Relaxed structures from a DFT study of the reaction F* + H* → HF (ligand's removal by adsorbed hydrogen; following HF → F* + H*) on bare Ir(111)

They can include metastable forms and reference structures, such as a clean host or a free molecule. Learned potentials proposed many of the starting structures, and made any amorphous part.

A slab (FHIr64), relaxed in r2SCAN+rVV10 with the first 32 atoms held:
66
Lattice="10.8437 0 0 -5.4218 9.3909 0 0 0 22.5" pbc="T T F"
Ir 0 1.565 6
Ir 2.711 1.565 6
Ir 5.422 1.565 6
Ir 8.133 1.565 6
Ir -1.355 3.913 6
Ir 1.355 3.913 6
Ir 4.066 3.913 6
Ir 6.777 3.913 6
Ir -2.711 6.261 6
Ir 0 6.261 6
Ir 2.711 6.261 6
Ir 5.422 6.261 6
Ir -4.066 8.608 6
Ir -1.355 8.608 6
Ir 1.355 8.608 6
Ir 4.066 8.608 6
Ir 1.355 0.783 8.213
Ir 4.066 0.783 8.213
Ir 6.777 0.783 8.213
Ir 9.488 0.783 8.213
Ir 0 3.13 8.213
Ir 2.711 3.13 8.213
Ir 5.422 3.13 8.213
Ir 8.133 3.13 8.213
Ir -1.356 5.478 8.213
Ir 1.355 5.478 8.213
Ir 4.066 5.478 8.213
Ir 6.777 5.478 8.213
Ir -2.711 7.826 8.213
Ir 0 7.826 8.213
Ir 2.711 7.826 8.213
Ir 5.422 7.826 8.213
Ir -0.003 0.006 10.385
Ir 2.707 0.003 10.384
Ir 5.418 0.001 10.388
Ir 8.132 0.005 10.39
Ir 4.062 2.349 10.391
Ir 6.779 2.349 10.39
Ir -1.356 2.35 10.394
Ir 1.349 2.364 10.422
Ir -2.71 4.695 10.385
Ir 0.009 4.685 10.421
Ir 2.694 4.689 10.419
Ir 5.419 4.696 10.386
Ir -1.358 7.043 10.385
Ir 1.352 7.043 10.391
Ir 4.063 7.045 10.386
Ir 6.774 7.045 10.386
Ir 0.013 1.529 12.592
Ir 2.727 1.545 12.563
Ir 5.424 1.562 12.566
Ir 8.108 1.55 12.601
Ir -1.379 3.942 12.59
Ir 1.37 3.921 12.624
Ir 4.09 3.91 12.56
Ir 6.763 3.925 12.563
Ir -2.712 6.263 12.565
Ir -0.01 6.283 12.561
Ir 2.721 6.282 12.56
Ir 5.423 6.26 12.564
Ir -4.063 8.606 12.564
Ir -1.357 8.607 12.565
Ir 1.354 8.611 12.566
Ir 4.07 8.589 12.563
H -1.352 2.345 13.6
F 1.366 3.921 14.568

A slab (FHIr64), relaxed in r2SCAN+rVV10 with the first 32 atoms held:
66
Lattice="10.8437 0 0 -5.4218 9.3909 0 0 0 22.5" pbc="T T F"
Ir 0 1.565 6
Ir 2.711 1.565 6
Ir 5.422 1.565 6
Ir 8.133 1.565 6
Ir -1.355 3.913 6
Ir 1.355 3.913 6
Ir 4.066 3.913 6
Ir 6.777 3.913 6
Ir -2.711 6.261 6
Ir 0 6.261 6
Ir 2.711 6.261 6
Ir 5.422 6.261 6
Ir -4.066 8.608 6
Ir -1.355 8.608 6
Ir 1.355 8.608 6
Ir 4.066 8.608 6
Ir 1.355 0.783 8.213
Ir 4.066 0.783 8.213
Ir 6.777 0.783 8.213
Ir 9.488 0.783 8.213
Ir 0 3.13 8.213
Ir 2.711 3.13 8.213
Ir 5.422 3.13 8.213
Ir 8.133 3.13 8.213
Ir -1.356 5.478 8.213
Ir 1.355 5.478 8.213
Ir 4.066 5.478 8.213
Ir 6.777 5.478 8.213
Ir -2.711 7.826 8.213
Ir 0 7.826 8.213
Ir 2.711 7.826 8.213
Ir 5.422 7.826 8.213
Ir 2.701 0.006 10.382
Ir 5.417 0.002 10.387
Ir 8.129 0.003 10.391
Ir 10.836 0.005 10.391
Ir 4.065 2.347 10.382
Ir -1.36 2.356 10.391
Ir 1.349 2.382 10.436
Ir 6.775 2.351 10.389
Ir -2.713 4.699 10.393
Ir -0.005 4.698 10.398
Ir 2.711 4.694 10.379
Ir 5.425 4.698 10.386
Ir -1.359 7.044 10.387
Ir 1.348 7.041 10.394
Ir 4.033 7.032 10.435
Ir 6.773 7.046 10.384
Ir 4.107 3.89 12.545
Ir -0.006 1.561 12.571
Ir 2.715 1.556 12.565
Ir 5.426 1.557 12.567
Ir 8.131 1.565 12.571
Ir -1.366 3.878 12.594
Ir 1.392 3.897 12.6
Ir 6.772 3.905 12.569
Ir 2.732 6.247 12.598
Ir -2.748 6.282 12.594
Ir -0.02 6.314 12.558
Ir 5.432 6.264 12.566
Ir -4.067 8.611 12.564
Ir -1.365 8.634 12.566
Ir 1.352 8.621 12.565
Ir 4.066 8.617 12.57
H -1.378 5.461 13.597
F 1.901 5.136 14.31

A slab (FHIr64), relaxed in r2SCAN+rVV10 with the first 32 atoms held:
66
Lattice="10.8437 0 0 -5.4218 9.3909 0 0 0 22.5" pbc="T T F"
Ir 0 1.565 6
Ir 2.711 1.565 6
Ir 5.422 1.565 6
Ir 8.133 1.565 6
Ir -1.356 3.913 6
Ir 1.356 3.913 6
Ir 4.066 3.913 6
Ir 6.777 3.913 6
Ir -2.711 6.261 6
Ir 0 6.261 6
Ir 2.711 6.261 6
Ir 5.422 6.261 6
Ir -4.066 8.608 6
Ir -1.356 8.608 6
Ir 1.356 8.608 6
Ir 4.066 8.608 6
Ir 1.356 0.783 8.214
Ir 4.066 0.783 8.214
Ir 6.777 0.783 8.214
Ir 9.488 0.783 8.214
Ir 0 3.13 8.214
Ir 2.711 3.13 8.214
Ir 5.422 3.13 8.214
Ir 8.133 3.13 8.214
Ir -1.356 5.478 8.214
Ir 1.356 5.478 8.214
Ir 4.066 5.478 8.214
Ir 6.777 5.478 8.214
Ir -2.711 7.826 8.214
Ir 0 7.826 8.214
Ir 2.711 7.826 8.214
Ir 5.422 7.826 8.214
Ir 0.001 0.004 10.39
Ir 2.704 0.003 10.39
Ir 5.417 0.001 10.388
Ir 8.132 0.001 10.389
Ir -1.351 2.347 10.391
Ir 4.058 2.347 10.391
Ir 6.774 2.35 10.388
Ir 1.353 2.36 10.426
Ir -2.711 4.698 10.386
Ir 0.012 4.688 10.419
Ir 2.695 4.688 10.42
Ir 5.417 4.698 10.386
Ir -1.359 7.044 10.386
Ir 1.353 7.042 10.388
Ir 4.064 7.044 10.387
Ir -4.07 7.053 10.388
Ir -0.048 1.564 12.586
Ir 2.758 1.565 12.586
Ir 5.429 1.562 12.567
Ir 8.128 1.564 12.566
Ir -1.381 3.91 12.561
Ir 1.356 3.927 12.629
Ir 4.091 3.91 12.561
Ir 6.778 3.914 12.565
Ir -2.71 6.258 12.565
Ir -0.008 6.281 12.56
Ir 2.72 6.281 12.561
Ir 5.424 6.26 12.564
Ir -4.065 8.574 12.594
Ir -1.34 8.598 12.568
Ir 1.355 8.61 12.566
Ir 4.053 8.598 12.568
H 1.368 0.775 13.594
F 1.351 3.922 14.573

A slab (FHIr64), relaxed in r2SCAN+rVV10 with the first 32 atoms held:
66
Lattice="10.8437 0 0 -5.4218 9.3909 0 0 0 22.5" pbc="T T F"
Ir 0 1.565 6
Ir 2.711 1.565 6
Ir 5.422 1.565 6
Ir 8.133 1.565 6
Ir -1.355 3.913 6
Ir 1.355 3.913 6
Ir 4.066 3.913 6
Ir 6.777 3.913 6
Ir -2.711 6.261 6
Ir 0 6.261 6
Ir 2.711 6.261 6
Ir 5.422 6.261 6
Ir -4.066 8.608 6
Ir -1.355 8.608 6
Ir 1.355 8.608 6
Ir 4.066 8.608 6
Ir 1.355 0.783 8.213
Ir 4.066 0.783 8.213
Ir 6.777 0.783 8.213
Ir 9.488 0.783 8.213
Ir 0 3.13 8.213
Ir 2.711 3.13 8.213
Ir 5.422 3.13 8.213
Ir 8.133 3.13 8.213
Ir -1.356 5.478 8.213
Ir 1.355 5.478 8.213
Ir 4.066 5.478 8.213
Ir 6.777 5.478 8.213
Ir -2.711 7.826 8.213
Ir 0 7.826 8.213
Ir 2.711 7.826 8.213
Ir 5.422 7.826 8.213
Ir -0.001 0.004 10.386
Ir 2.707 0.002 10.387
Ir 5.418 0.001 10.388
Ir 8.13 0.001 10.388
Ir -1.357 2.356 10.391
Ir 1.352 2.365 10.419
Ir 4.061 2.35 10.388
Ir 6.774 2.351 10.388
Ir -2.711 4.7 10.389
Ir 0.007 4.691 10.424
Ir 2.694 4.689 10.42
Ir 5.419 4.697 10.386
Ir -4.062 7.041 10.388
Ir -1.359 7.04 10.389
Ir 1.347 7.04 10.39
Ir 4.063 7.042 10.386
Ir -0.015 1.544 12.561
Ir 2.725 1.549 12.561
Ir 5.425 1.563 12.566
Ir 8.129 1.562 12.565
Ir -1.38 3.873 12.585
Ir 1.368 3.905 12.63
Ir 4.088 3.909 12.561
Ir 6.762 3.906 12.567
Ir -2.74 6.278 12.593
Ir 0.022 6.301 12.585
Ir 2.723 6.284 12.561
Ir 5.421 6.262 12.564
Ir -4.068 8.609 12.564
Ir -1.357 8.625 12.567
Ir 1.356 8.613 12.565
Ir 4.069 8.607 12.565
H -1.345 5.476 13.594
F 1.359 3.913 14.573
